Relaxed surfaces of BNC14Si16 (Pmm2)

Miller indices refer to the conventional cell with roughly a = 6.2 Å, b = 6.2 Å, c = 8.7 Å. A slab's termination, or an adsorbate's site, needn't be the most stable one. Unless it was free, the lattice is the bulk crystal's, which may come from another functional.

A (010) slab (2 B, 28 C, 2 N and 32 Si atoms), relaxed in r2SCAN with the first 32 atoms held:
64
Lattice="6.1726 0 0 0 8.7349 0 0 0 24.5328" pbc="T T F"
Si 0 1.099 9.936
Si 3.086 1.11 9.94
C 1.559 2.193 9.948
C 4.614 2.193 9.948
Si 3.086 5.444 9.945
C 1.568 6.543 9.948
C 4.605 6.543 9.948
Si 0 5.465 9.958
B 0 0.014 11.497
Si 1.547 3.276 11.497
Si 4.626 3.276 11.497
C 0 4.366 11.497
C 3.086 4.367 11.497
Si 1.528 7.62 11.497
Si 4.644 7.62 11.497
N 3.086 8.732 11.497
C 1.559 2.193 13.046
C 4.614 2.193 13.046
Si 3.086 5.444 13.049
Si 0 5.465 13.036
C 1.568 6.543 13.046
C 4.605 6.543 13.046
Si 0 1.099 13.058
Si 3.086 1.11 13.054
C 0 0.007 14.585
Si 1.561 3.283 14.585
Si 4.612 3.283 14.585
C 0 4.368 14.585
C 3.086 4.369 14.585
Si 1.529 7.643 14.585
Si 4.644 7.643 14.585
C 3.086 8.729 14.585
C 1.544 2.137 6.886
C 4.628 2.137 6.886
C 1.544 6.509 6.887
C 4.628 6.509 6.887
Si 0 1.289 7.103
Si 3.086 1.297 7.116
Si 0 5.666 7.113
Si 3.086 5.666 7.111
Si 1.554 3.267 8.349
Si 4.619 3.267 8.349
C 0 4.329 8.395
C 3.086 4.335 8.378
Si 1.541 7.631 8.358
Si 4.632 7.631 8.358
C 0 8.692 8.361
C 3.086 8.701 8.42
Si 3.086 1.09 16.117
C 1.557 2.141 16.144
C 4.616 2.141 16.144
C 1.55 6.525 16.148
C 4.622 6.525 16.148
Si 0 1.068 16.224
Si 3.086 5.442 16.179
Si 0 5.451 16.188
Si 1.538 3.466 17.435
Si 4.635 3.466 17.435
Si 1.535 7.834 17.449
Si 4.638 7.834 17.449
N 3.086 8.628 17.452
C 0 4.319 17.639
C 3.086 4.315 17.649
B 0 0.061 17.951

A (001) slab (4 B, 56 C, 4 N and 64 Si atoms), relaxed in r2SCAN with the first 64 atoms held:
128
Lattice="6.1759 0 0 0 12.3452 0 0 0 30.1038" pbc="T T F"
Si 0 1.547 11.226
Si 3.088 1.561 11.219
Si 0 4.626 11.226
Si 3.088 4.612 11.219
Si 0 7.72 11.226
Si 3.088 7.733 11.219
Si 0 10.798 11.226
Si 3.088 10.785 11.219
C 1.549 1.559 12.31
C 4.627 1.559 12.31
C 1.549 4.614 12.31
C 4.627 4.614 12.31
C 1.549 7.731 12.31
C 4.627 7.731 12.31
C 1.549 10.786 12.31
C 4.627 10.786 12.31
Si 1.561 0 13.403
Si 4.615 0 13.403
Si 1.557 3.086 13.392
Si 4.619 3.086 13.392
Si 1.561 6.173 13.403
Si 4.615 6.173 13.403
Si 1.557 9.259 13.392
Si 4.619 9.259 13.392
B 0 0 14.489
C 3.088 0 14.496
N 0 3.086 14.505
C 3.088 3.086 14.509
B 0 6.173 14.489
C 3.088 6.173 14.496
N 0 9.259 14.505
C 3.088 9.259 14.509
Si 0 1.528 15.617
Si 3.088 1.529 15.595
Si 0 4.644 15.617
Si 3.088 4.644 15.595
Si 0 7.701 15.617
Si 3.088 7.702 15.595
Si 0 10.817 15.617
Si 3.088 10.816 15.595
C 1.549 1.568 16.695
C 4.627 1.568 16.695
C 1.549 4.605 16.695
C 4.627 4.605 16.695
C 1.549 7.741 16.695
C 4.627 7.741 16.695
C 1.549 10.777 16.695
C 4.627 10.777 16.695
Si 1.539 0 17.772
Si 4.637 0 17.772
Si 1.552 3.086 17.793
Si 4.624 3.086 17.793
Si 1.539 6.173 17.772
Si 4.637 6.173 17.772
Si 1.552 9.259 17.793
Si 4.624 9.259 17.793
C 0 0 18.871
C 3.088 0 18.87
C 0 3.086 18.871
C 3.088 3.086 18.868
C 0 6.173 18.871
C 3.088 6.173 18.87
C 0 9.259 18.871
C 3.088 9.259 18.868
Si 0 1.369 6.874
Si 3.088 1.378 6.873
Si 0 4.802 6.873
Si 3.088 4.796 6.873
Si 0 7.55 6.874
Si 3.088 7.56 6.873
Si 0 10.966 6.872
Si 3.088 10.959 6.874
C 1.543 1.528 7.975
C 4.633 1.528 7.975
C 1.543 4.645 7.974
C 4.633 4.645 7.974
C 1.543 7.702 7.975
C 4.633 7.702 7.975
C 1.543 10.816 7.975
C 4.633 10.816 7.975
Si 1.542 3.086 9.027
Si 4.634 3.086 9.027
Si 1.542 9.259 9.028
Si 4.634 9.259 9.028
Si 1.544 -0.001 9.075
Si 4.632 -0.001 9.075
Si 1.544 6.173 9.075
Si 4.632 6.173 9.075
C 0 3.086 10.126
C 3.088 3.086 10.109
C 0 9.259 10.127
C 3.088 9.259 10.109
C 0 0 10.159
C 3.088 0 10.165
C 0 6.173 10.159
C 3.088 6.173 10.165
Si 0 1.545 19.873
Si 3.088 1.542 19.891
Si 0 7.717 19.873
Si 3.088 7.715 19.891
Si 0 4.634 20.038
Si 3.088 4.622 20.035
Si 0 10.807 20.038
Si 3.088 10.795 20.035
C 1.529 1.559 20.882
C 4.647 1.559 20.882
C 1.529 7.732 20.882
C 4.647 7.732 20.882
C 1.548 4.627 21.239
C 4.628 4.627 21.239
C 1.548 10.8 21.239
C 4.628 10.8 21.239
Si 1.57 0.151 22.179
Si 4.606 0.151 22.179
Si 1.515 2.929 22.165
Si 4.66 2.929 22.165
Si 1.57 6.324 22.179
Si 4.606 6.324 22.179
Si 1.515 9.102 22.165
Si 4.661 9.102 22.165
C 3.088 0.893 22.945
C 3.088 7.066 22.945
B 0 1.035 22.99
C 3.088 2.279 22.99
N 0 2.496 23.003
B 0 7.208 22.99
C 3.088 8.452 22.99
N 0 8.669 23.004

A (100) slab (2 B, 28 C, 2 N and 32 Si atoms), relaxed in r2SCAN with the first 32 atoms held:
64
Lattice="6.1759 0 0 0 8.7349 0 0 0 24.547" pbc="T T F"
Si 1.539 3.269 9.946
Si 4.637 3.269 9.946
C 0 4.369 9.946
C 3.088 4.367 9.946
Si 1.561 7.636 9.946
Si 4.615 7.636 9.946
B 0 8.721 9.946
C 3.088 8.728 9.946
Si 0 1.115 11.475
Si 3.088 1.092 11.475
C 1.549 2.192 11.514
C 4.627 2.192 11.514
Si 0 5.459 11.493
Si 3.088 5.452 11.507
C 1.549 6.542 11.505
C 4.627 6.542 11.505
N 0 0.003 13.033
C 3.088 0.006 13.033
Si 1.552 3.291 13.033
Si 4.624 3.291 13.033
C 0 4.368 13.033
C 3.088 4.366 13.033
Si 1.557 7.625 13.033
Si 4.619 7.625 13.033
Si 0 1.115 14.591
Si 3.088 1.092 14.59
C 1.549 2.192 14.551
C 4.627 2.192 14.551
Si 0 5.459 14.572
Si 3.088 5.452 14.558
C 1.549 6.542 14.56
C 4.627 6.542 14.56
C 3.088 4.347 6.823
C 0 4.339 6.853
C 3.088 8.683 6.868
N 0 8.617 6.974
Si 1.551 3.509 7.075
Si 4.625 3.509 7.075
Si 1.547 7.827 7.141
Si 4.629 7.827 7.141
C 1.547 2.161 8.33
C 4.629 2.161 8.33
Si 3.088 5.425 8.327
Si 0 1.113 8.399
Si 3.088 1.083 8.365
Si 0 5.431 8.352
C 1.548 6.489 8.37
C 4.628 6.489 8.37
C 0 4.34 16.113
C 3.088 4.331 16.081
Si 1.542 3.278 16.156
Si 4.634 3.278 16.156
Si 1.572 7.608 16.211
Si 4.604 7.608 16.211
B 0 8.69 16.178
C 3.088 8.702 16.16
Si 3.088 1.334 17.421
Si 3.088 5.591 17.431
Si 0 5.655 17.42
Si 0 1.345 17.484
C 1.558 2.216 17.654
C 4.618 2.216 17.654
C 1.564 6.44 17.668
C 4.612 6.44 17.668

A (112) slab (4 B, 56 C, 4 N and 64 Si atoms), relaxed in r2SCAN with the first 64 atoms held:
128
Lattice="8.7317 0 0 -0.0047 12.3508 0 0 0 24.5625" pbc="T T F"
Si 5.449 10.805 9.948
C 4.371 0.009 9.972
Si 1.085 1.557 9.991
Si 5.471 1.556 9.96
C 0.018 3.113 9.958
C 4.355 3.083 9.988
Si 5.457 4.634 9.96
Si 1.089 4.651 9.974
C 0.002 6.179 9.966
C 4.368 6.181 9.968
Si 1.081 7.709 9.97
Si 5.462 7.725 9.965
C 4.375 9.271 9.95
C 8.725 9.251 9.971
Si 1.104 10.798 9.97
B 0 12.346 9.958
Si 7.656 0.029 11.52
C 6.533 1.545 11.527
C 2.209 1.565 11.507
Si 3.284 3.099 11.526
Si 7.648 3.086 11.509
C 2.186 4.637 11.512
C 6.552 4.636 11.511
Si 3.275 6.178 11.513
Si 7.656 6.184 11.497
C 2.171 7.712 11.51
C 6.566 7.723 11.499
Si 7.651 9.249 11.505
Si 3.264 9.271 11.497
C 2.184 10.807 11.506
N 6.55 10.814 11.513
Si 3.265 12.349 11.519
C 4.386 0.026 13.046
Si 1.093 1.548 13.048
C 0.011 6.185 13.038
Si 1.085 7.719 13.035
B 4.368 9.259 13.045
Si 1.103 10.82 13.048
Si 5.457 1.564 13.062
C 0.005 3.094 13.056
C 4.371 3.092 13.054
Si 1.098 4.639 13.053
Si 5.449 4.623 13.058
C 4.362 6.164 13.059
Si 5.472 7.711 13.058
C 0.002 9.273 13.059
Si 5.449 10.821 13.079
C 8.719 12.348 13.076
Si 3.284 -0.001 14.597
Si 7.652 0.013 14.613
C 2.189 1.55 14.598
C 6.555 1.551 14.599
Si 3.292 3.097 14.584
Si 7.643 3.092 14.6
C 2.202 4.637 14.587
C 6.539 4.626 14.598
Si 3.288 6.162 14.593
Si 7.633 6.185 14.585
N 2.186 7.727 14.601
C 6.552 7.721 14.594
Si 3.288 9.293 14.608
Si 7.633 9.263 14.606
C 2.164 10.809 14.615
C 6.572 10.829 14.595
B 4.323 3.086 6.696
C 0.115 0.016 6.872
C 0.11 3.084 6.944
C 0.061 6.176 6.905
C 4.398 6.222 6.911
C 0.055 9.272 6.907
C 4.389 9.252 6.86
C 4.367 12.319 6.919
Si 0.947 1.547 7.118
Si 5.252 1.505 7.071
Si 0.923 4.643 7.133
Si 5.254 4.683 7.083
Si 0.894 7.726 7.133
Si 5.257 7.74 7.124
Si 0.912 10.81 7.126
Si 5.218 10.781 7.121
Si 7.649 0.015 8.343
C 6.561 1.558 8.376
Si 3.303 3.1 8.362
Si 7.653 3.087 8.364
C 2.223 4.633 8.437
C 6.581 4.633 8.394
Si 3.293 6.184 8.379
Si 7.656 6.175 8.365
C 2.218 7.727 8.424
C 6.59 7.724 8.402
Si 3.3 9.265 8.354
Si 7.656 9.268 8.366
C 2.237 10.804 8.405
C 6.569 10.806 8.387
Si 3.293 12.333 8.385
N 2.237 1.542 8.453
Si 5.444 4.637 16.118
C 0.035 0.021 16.183
C 4.413 0.007 16.157
Si 1.115 1.54 16.207
Si 5.473 1.551 16.178
C 0.047 3.08 16.173
C 4.413 3.095 16.151
Si 1.161 4.597 16.217
B 0.079 6.16 16.192
C 4.39 6.186 16.155
Si 5.467 7.732 16.176
C 0.04 9.291 16.167
C 4.4 9.272 16.169
Si 1.095 10.833 16.211
Si 5.475 10.814 16.18
Si 1.108 7.758 16.263
Si 3.083 0.006 17.44
Si 7.429 3.102 17.401
Si 3.051 6.182 17.447
Si 7.421 9.245 17.448
Si 7.435 0.02 17.451
Si 3.1 3.081 17.454
N 6.583 4.624 17.513
Si 7.427 6.182 17.456
Si 3.101 9.298 17.457
C 2.246 1.547 17.67
C 6.578 1.584 17.678
C 2.284 4.615 17.725
C 6.533 7.7 17.689
C 2.274 7.755 17.677
C 2.23 10.824 17.674
C 6.594 10.812 17.659

A (011) slab (3 B, 42 C, 3 N and 48 Si atoms), relaxed in r2SCAN with the first 32 atoms held:
96
Lattice="6.1726 0 0 0 10.6977 0 0 0 26.9802" pbc="T T F"
C 1.568 0.881 11.912
C 4.605 0.881 11.912
B 0 3.577 11.903
N 3.086 3.563 11.912
C 1.559 6.25 11.909
C 4.614 6.25 11.909
C 0 8.915 11.91
C 3.086 8.916 11.91
Si 0 0.007 12.542
Si 3.086 5.371 12.541
Si 1.561 8.029 12.537
Si 4.612 8.029 12.537
Si 3.086 10.68 12.543
Si 1.528 2.655 12.554
Si 4.644 2.655 12.554
Si 0 5.364 12.55
C 1.568 2.67 14.441
C 4.605 2.67 14.441
C 3.086 5.343 14.436
C 0 5.354 14.428
C 1.559 8.027 14.423
C 4.614 8.027 14.423
C 0 10.696 14.433
C 3.086 10.696 14.432
Si 0 7.128 15.045
Si 3.086 7.138 15.041
Si 0 1.784 15.055
Si 3.086 1.775 15.077
Si 1.529 4.456 15.063
Si 4.644 4.456 15.063
Si 1.547 9.806 15.062
Si 4.626 9.806 15.062
C 1.591 2.718 7.038
C 4.582 2.718 7.038
C 0 5.4 7.041
C 3.086 5.402 6.992
N 3.086 0.043 7.086
B 0 0.053 7.077
C 1.56 8.069 7.062
C 4.612 8.069 7.062
Si 1.564 4.505 7.338
Si 4.609 4.505 7.338
Si 0 1.949 7.39
Si 3.086 7.151 7.378
Si 3.086 1.775 7.496
Si 0 7.19 7.463
Si 1.648 9.829 7.477
Si 4.525 9.829 7.477
C 0 1.768 9.39
C 3.086 1.782 9.442
C 1.556 4.462 9.397
C 4.617 4.462 9.397
C 0 7.14 9.425
C 3.086 7.147 9.403
C 1.54 9.817 9.424
C 4.632 9.817 9.424
Si 0 3.571 9.926
Si 1.547 0.896 10.017
Si 4.625 0.896 10.017
Si 3.086 3.561 9.976
Si 1.542 6.252 9.993
Si 4.63 6.252 9.993
Si 0 8.918 10.011
Si 3.086 8.919 10.008
N 3.086 7.126 16.936
C 0 1.782 16.957
C 3.086 1.773 16.98
C 1.561 4.447 16.967
C 4.611 4.447 16.967
B 0 7.145 17
C 1.559 9.815 16.958
C 4.613 9.815 16.958
Si 3.086 3.541 17.542
Si 1.553 0.885 17.579
Si 4.62 0.885 17.579
Si 0 3.569 17.587
Si 1.549 6.221 17.622
Si 4.623 6.221 17.622
Si 3.086 8.926 17.576
Si 0 8.957 17.609
C 3.086 8.891 19.4
C 1.568 0.867 19.528
C 4.604 0.867 19.528
C 0 3.593 19.53
C 3.086 3.554 19.531
C 1.544 6.244 19.562
C 4.628 6.244 19.562
C 0 8.904 19.634
Si 3.086 5.37 19.757
Si 0 10.689 19.778
Si 1.522 2.658 19.863
Si 4.651 2.658 19.863
Si 1.595 8.03 20.147
Si 4.577 8.03 20.147
Si 0 5.38 20.404
Si 3.086 10.579 20.355

A (101) slab (3 B, 42 C, 3 N and 48 Si atoms), relaxed in r2SCAN with the first 32 atoms held:
96
Lattice="6.1759 0 0 0 10.6958 0 0 0 26.9821" pbc="T T F"
Si 0 0.003 11.908
Si 1.561 2.673 11.901
Si 4.615 2.673 11.901
Si 3.088 5.346 11.917
Si 0 5.364 11.931
Si 1.552 8.04 11.914
Si 4.624 8.04 11.914
Si 3.088 10.685 11.915
C 1.549 0.881 12.543
C 4.627 0.881 12.543
B 0 3.56 12.528
C 3.088 3.566 12.532
C 1.549 6.266 12.52
C 4.627 6.266 12.52
C 0 8.92 12.536
C 3.088 8.918 12.534
Si 1.557 0.884 14.415
Si 4.619 0.884 14.415
Si 0 3.6 14.427
Si 3.088 3.581 14.415
Si 1.539 6.241 14.422
Si 4.637 6.241 14.422
Si 0 8.922 14.422
Si 3.088 8.924 14.407
C 1.549 9.814 15.038
C 4.627 9.814 15.038
N 0 1.792 15.057
C 3.088 1.795 15.06
C 1.549 4.457 15.081
C 4.627 4.457 15.081
C 0 7.139 15.057
C 3.088 7.138 15.056
Si 3.088 8.896 6.549
Si 0 3.609 6.581
Si 3.088 3.566 6.71
Si 0 8.999 7.115
Si 1.541 0.911 7.19
Si 4.634 0.911 7.19
Si 1.593 6.18 7.185
Si 4.583 6.18 7.185
B 0 7.137 7.262
C 0 1.819 7.426
C 3.088 1.796 7.436
C 1.551 4.417 7.474
C 4.625 4.417 7.474
C 3.088 7.141 7.471
C 1.576 9.827 7.457
C 4.6 9.827 7.457
Si 0 7.133 9.342
Si 0 1.794 9.391
Si 3.088 1.797 9.381
Si 1.569 4.454 9.353
Si 4.607 4.454 9.353
Si 3.088 7.134 9.396
Si 1.545 9.808 9.395
Si 4.631 9.808 9.395
C 0 0.006 10.015
C 3.088 0.004 10.014
C 1.548 2.686 9.976
C 4.628 2.686 9.976
N 0 5.361 9.998
C 3.088 5.355 10.026
C 1.539 8.015 10.005
C 4.637 8.015 10.005
Si 3.088 1.776 16.95
Si 0 1.86 16.988
Si 1.563 4.476 16.985
Si 4.613 4.476 16.985
Si 0 7.137 16.973
Si 3.088 7.124 16.967
Si 1.571 9.766 16.96
Si 4.605 9.766 16.96
C 1.565 2.701 17.526
C 4.611 2.701 17.526
C 3.088 10.681 17.485
C 0 5.358 17.575
C 3.088 5.356 17.553
C 1.547 8.002 17.566
C 4.628 8.002 17.566
B 0 0.073 17.7
Si 3.088 10.555 19.387
Si 1.496 2.58 19.504
Si 4.68 2.58 19.504
Si 3.088 5.263 19.508
Si 1.533 7.948 19.514
Si 4.643 7.948 19.514
Si 0 5.214 19.695
C 1.508 0.727 19.807
C 4.668 0.727 19.807
C 3.088 3.438 19.852
C 1.541 6.155 19.899
C 4.635 6.155 19.899
C 3.088 8.821 19.944
Si 0 10.472 19.892
C 0 3.443 20.028
N 0 8.751 20

A (101) slab (3 B, 42 C, 3 N and 48 Si atoms), relaxed in r2SCAN with the first 32 atoms held:
96
Lattice="6.1759 0 0 0 10.6958 0 0 0 26.9821" pbc="T T F"
Si 0 0.003 11.908
Si 1.561 2.673 11.901
Si 4.615 2.673 11.901
Si 3.088 5.346 11.917
Si 0 5.364 11.931
Si 1.552 8.04 11.914
Si 4.624 8.04 11.914
Si 3.088 10.685 11.915
C 1.549 0.881 12.543
C 4.627 0.881 12.543
B 0 3.56 12.528
C 3.088 3.566 12.532
C 1.549 6.266 12.52
C 4.627 6.266 12.52
C 0 8.92 12.536
C 3.088 8.918 12.534
Si 1.557 0.884 14.415
Si 4.619 0.884 14.415
Si 0 3.6 14.427
Si 3.088 3.581 14.415
Si 1.539 6.241 14.422
Si 4.637 6.241 14.422
Si 0 8.922 14.422
Si 3.088 8.924 14.407
C 1.549 9.814 15.038
C 4.627 9.814 15.038
N 0 1.792 15.057
C 3.088 1.795 15.06
C 1.549 4.457 15.081
C 4.627 4.457 15.081
C 0 7.139 15.057
C 3.088 7.138 15.056
Si 3.088 8.9 6.548
Si 0 3.611 6.596
Si 3.088 3.572 6.699
Si 0 9.001 7.116
Si 1.543 0.912 7.19
Si 4.633 0.912 7.19
Si 1.593 6.181 7.181
Si 4.583 6.181 7.181
B 0 7.139 7.262
C 0 1.819 7.424
C 3.088 1.8 7.433
C 1.55 4.419 7.479
C 4.626 4.419 7.479
C 3.088 7.141 7.467
C 1.577 9.829 7.457
C 4.599 9.829 7.457
Si 0 7.135 9.339
Si 0 1.793 9.392
Si 3.088 1.797 9.381
Si 1.567 4.454 9.356
Si 4.609 4.454 9.356
Si 3.088 7.134 9.393
Si 1.544 9.808 9.395
Si 4.632 9.808 9.395
C 0 0.006 10.016
C 3.088 0.004 10.014
C 1.548 2.686 9.977
C 4.628 2.686 9.977
N 0 5.361 9.999
C 3.088 5.354 10.025
C 1.54 8.015 10.004
C 4.636 8.015 10.004
Si 3.088 1.775 16.947
Si 0 1.859 16.983
Si 1.56 4.477 16.98
Si 4.616 4.477 16.98
Si 0 7.129 16.972
Si 3.088 7.123 16.975
Si 1.572 9.765 16.965
Si 4.604 9.765 16.965
C 1.564 2.703 17.518
C 4.612 2.703 17.518
C 3.088 10.681 17.492
C 0 5.347 17.567
C 3.088 5.357 17.568
C 1.547 7.999 17.571
C 4.629 7.999 17.571
B 0 0.07 17.683
Si 3.088 10.578 19.4
Si 1.516 2.595 19.49
Si 4.66 2.595 19.49
Si 3.088 5.283 19.549
Si 1.532 7.972 19.529
Si 4.643 7.972 19.529
Si 0 5.26 19.608
C 1.514 0.753 19.825
C 4.662 0.753 19.825
C 0 3.475 19.949
C 3.088 3.459 19.88
C 1.538 6.184 19.92
C 4.638 6.184 19.92
C 3.088 8.846 19.946
Si 0 10.505 19.885
N 0 8.782 20.001

A (021) slab (4 B, 56 C, 4 N and 64 Si atoms), relaxed in r2SCAN with the first 48 atoms held:
128
Lattice="6.1726 0 0 0 18.5293 0 0 0 25.7097" pbc="T T F"
Si 1.561 6.183 10.859
Si 4.612 6.183 10.859
Si 1.547 15.441 10.861
Si 4.626 15.441 10.861
C 1.568 0.508 11.233
C 4.605 0.508 11.233
C 1.568 9.769 11.224
C 4.605 9.769 11.224
Si 3.086 8.733 11.587
Si 0 8.757 11.592
Si 0 18.018 11.583
Si 3.086 18.003 11.602
B 0 12.365 11.949
C 0 3.094 11.951
C 3.086 3.082 11.955
N 3.086 12.35 11.954
Si 1.529 2.058 12.317
Si 4.644 2.058 12.317
Si 1.528 11.301 12.325
Si 4.644 11.301 12.325
C 1.559 5.668 12.674
C 4.614 5.668 12.674
C 1.559 14.936 12.683
C 4.614 14.936 12.683
Si 0 4.633 13.027
Si 3.086 4.644 13.027
Si 0 13.909 13.058
Si 3.086 13.918 13.052
C 0 8.233 13.409
C 3.086 8.234 13.409
C 0 17.5 13.409
C 3.086 17.501 13.408
Si 1.547 7.206 13.773
Si 4.626 7.206 13.773
Si 1.561 16.477 13.77
Si 4.612 16.477 13.77
C 1.568 1.534 14.135
C 4.605 1.534 14.135
C 1.568 10.802 14.144
C 4.605 10.802 14.144
Si 0 0.521 14.503
Si 3.086 0.497 14.498
Si 0 9.783 14.494
Si 3.086 9.767 14.513
B 0 4.13 14.86
N 3.086 4.114 14.866
C 0 13.388 14.863
C 3.086 13.376 14.867
C 1.539 12.776 6.887
C 4.633 12.776 6.887
Si 0 12.062 7.375
Si 3.086 12.101 7.399
C 3.086 6.137 7.604
C 0 6.129 7.671
Si 1.524 14.41 7.711
Si 4.649 14.41 7.711
C 3.086 15.322 7.731
C 0 15.378 7.725
Si 1.554 5.457 8.131
Si 4.619 5.457 8.131
Si 3.086 7.775 8.441
C 1.533 8.707 8.431
C 4.639 8.707 8.431
C 1.573 17.894 8.485
C 4.6 17.894 8.485
Si 0 7.742 8.59
Si 3.086 16.912 8.638
Si 0 16.963 8.664
C 0 11.256 9.019
C 3.086 11.289 9.075
B 0 1.964 9.241
N 3.086 1.984 9.204
Si 1.644 0.969 9.336
Si 4.528 0.969 9.336
Si 1.542 10.25 9.382
Si 4.631 10.25 9.382
C 1.579 4.586 9.767
C 4.594 4.586 9.767
C 1.551 13.906 9.776
C 4.621 13.906 9.776
Si 3.086 3.514 10.095
Si 0 3.661 10.126
Si 0 12.89 10.058
Si 3.086 12.89 10.1
C 0 7.183 10.526
C 3.086 7.217 10.504
C 0 16.456 10.554
C 3.086 16.454 10.553
Si 1.541 3.058 15.239
Si 4.632 3.058 15.239
Si 1.532 12.356 15.189
Si 4.641 12.356 15.189
C 1.55 6.721 15.601
C 4.623 6.721 15.601
C 1.557 15.936 15.584
C 4.616 15.936 15.584
Si 3.086 5.7 15.925
Si 3.086 14.932 15.923
Si 0 5.687 15.994
Si 0 14.928 16.014
C 0 9.278 16.334
C 3.086 9.292 16.339
C 0 18.517 16.359
C 3.086 18.459 16.41
Si 1.5 17.481 16.594
Si 4.672 17.481 16.594
Si 1.561 8.266 16.737
Si 4.612 8.266 16.737
Si 3.086 1.623 17.087
C 1.553 2.536 17.103
C 4.619 2.536 17.103
Si 0 10.913 17.142
C 1.553 11.854 17.149
C 4.62 11.854 17.149
Si 3.086 10.798 17.448
N 3.086 14.289 17.595
Si 0 1.476 17.661
C 3.086 5.163 17.727
Si 1.527 13.592 17.846
Si 4.645 13.592 17.846
C 0 5.035 18.027
B 0 14.697 18.017
Si 1.629 4.056 18.214
Si 4.543 4.056 18.214
Si 3.086 6.831 18.496
C 1.534 7.686 18.486
C 4.638 7.686 18.486
Si 0 6.798 18.577

A (021) slab (4 B, 56 C, 4 N and 64 Si atoms), relaxed in r2SCAN with the first 48 atoms held:
128
Lattice="6.1726 0 0 0 18.5293 0 0 0 25.7097" pbc="T T F"
Si 1.561 6.183 10.859
Si 4.612 6.183 10.859
Si 1.547 15.441 10.861
Si 4.626 15.441 10.861
C 1.568 0.508 11.233
C 4.605 0.508 11.233
C 1.568 9.769 11.224
C 4.605 9.769 11.224
Si 3.086 8.733 11.587
Si 0 8.757 11.592
Si 0 18.018 11.583
Si 3.086 18.003 11.602
B 0 12.365 11.949
C 0 3.094 11.951
C 3.086 3.082 11.955
N 3.086 12.35 11.954
Si 1.529 2.058 12.317
Si 4.644 2.058 12.317
Si 1.528 11.301 12.325
Si 4.644 11.301 12.325
C 1.559 5.668 12.674
C 4.614 5.668 12.674
C 1.559 14.936 12.683
C 4.614 14.936 12.683
Si 0 4.633 13.027
Si 3.086 4.644 13.027
Si 0 13.909 13.058
Si 3.086 13.918 13.052
C 0 8.233 13.409
C 3.086 8.234 13.409
C 0 17.5 13.409
C 3.086 17.501 13.408
Si 1.547 7.206 13.773
Si 4.626 7.206 13.773
Si 1.561 16.477 13.77
Si 4.612 16.477 13.77
C 1.568 1.534 14.135
C 4.605 1.534 14.135
C 1.568 10.802 14.144
C 4.605 10.802 14.144
Si 0 0.521 14.503
Si 3.086 0.497 14.498
Si 0 9.783 14.494
Si 3.086 9.767 14.513
B 0 4.13 14.86
N 3.086 4.114 14.866
C 0 13.388 14.863
C 3.086 13.376 14.867
C 1.541 12.784 6.896
C 4.632 12.784 6.896
Si 0 12.068 7.377
Si 3.086 12.102 7.404
C 3.086 6.147 7.624
C 0 6.134 7.667
Si 1.53 14.414 7.739
Si 4.643 14.414 7.739
C 3.086 15.335 7.729
C 0 15.381 7.734
Si 1.554 5.459 8.133
Si 4.618 5.459 8.133
C 1.544 8.717 8.429
C 4.629 8.717 8.429
Si 0 7.765 8.546
Si 3.086 7.765 8.528
C 1.575 17.908 8.481
C 4.598 17.908 8.481
Si 3.086 16.923 8.634
Si 0 16.979 8.652
C 0 11.262 9.022
C 3.086 11.295 9.079
B 0 1.967 9.243
N 3.086 1.99 9.206
Si 1.645 0.975 9.339
Si 4.527 0.975 9.339
Si 1.542 10.257 9.381
Si 4.631 10.257 9.381
C 1.575 4.586 9.767
C 4.597 4.586 9.767
C 1.553 13.906 9.775
C 4.62 13.906 9.775
Si 3.086 3.518 10.096
Si 0 3.661 10.129
Si 0 12.891 10.065
Si 3.086 12.893 10.106
C 0 7.192 10.52
C 3.086 7.207 10.503
C 3.086 16.454 10.55
C 0 16.457 10.551
Si 1.541 3.059 15.239
Si 4.632 3.059 15.239
Si 1.532 12.356 15.189
Si 4.64 12.356 15.189
C 1.549 6.721 15.6
C 4.623 6.721 15.6
C 1.557 15.936 15.583
C 4.616 15.936 15.583
Si 3.086 5.701 15.927
Si 3.086 14.931 15.923
Si 0 5.686 15.996
Si 0 14.927 16.015
C 0 9.278 16.333
C 3.086 9.292 16.338
C 0 18.517 16.361
C 3.086 18.46 16.413
Si 1.501 17.482 16.589
Si 4.671 17.482 16.589
Si 1.561 8.265 16.737
Si 4.612 8.265 16.737
Si 3.086 1.626 17.088
C 1.553 2.539 17.104
C 4.619 2.539 17.104
Si 0 10.911 17.146
C 1.553 11.855 17.149
C 4.62 11.855 17.149
Si 3.086 10.801 17.439
N 3.086 14.292 17.595
Si 0 1.483 17.652
C 3.086 5.163 17.732
Si 1.528 13.593 17.85
Si 4.644 13.593 17.85
C 0 5.043 18.01
B 0 14.696 18.017
Si 1.623 4.062 18.217
Si 4.549 4.062 18.217
Si 3.086 6.833 18.497
C 1.535 7.689 18.487
C 4.638 7.689 18.487
Si 0 6.801 18.574
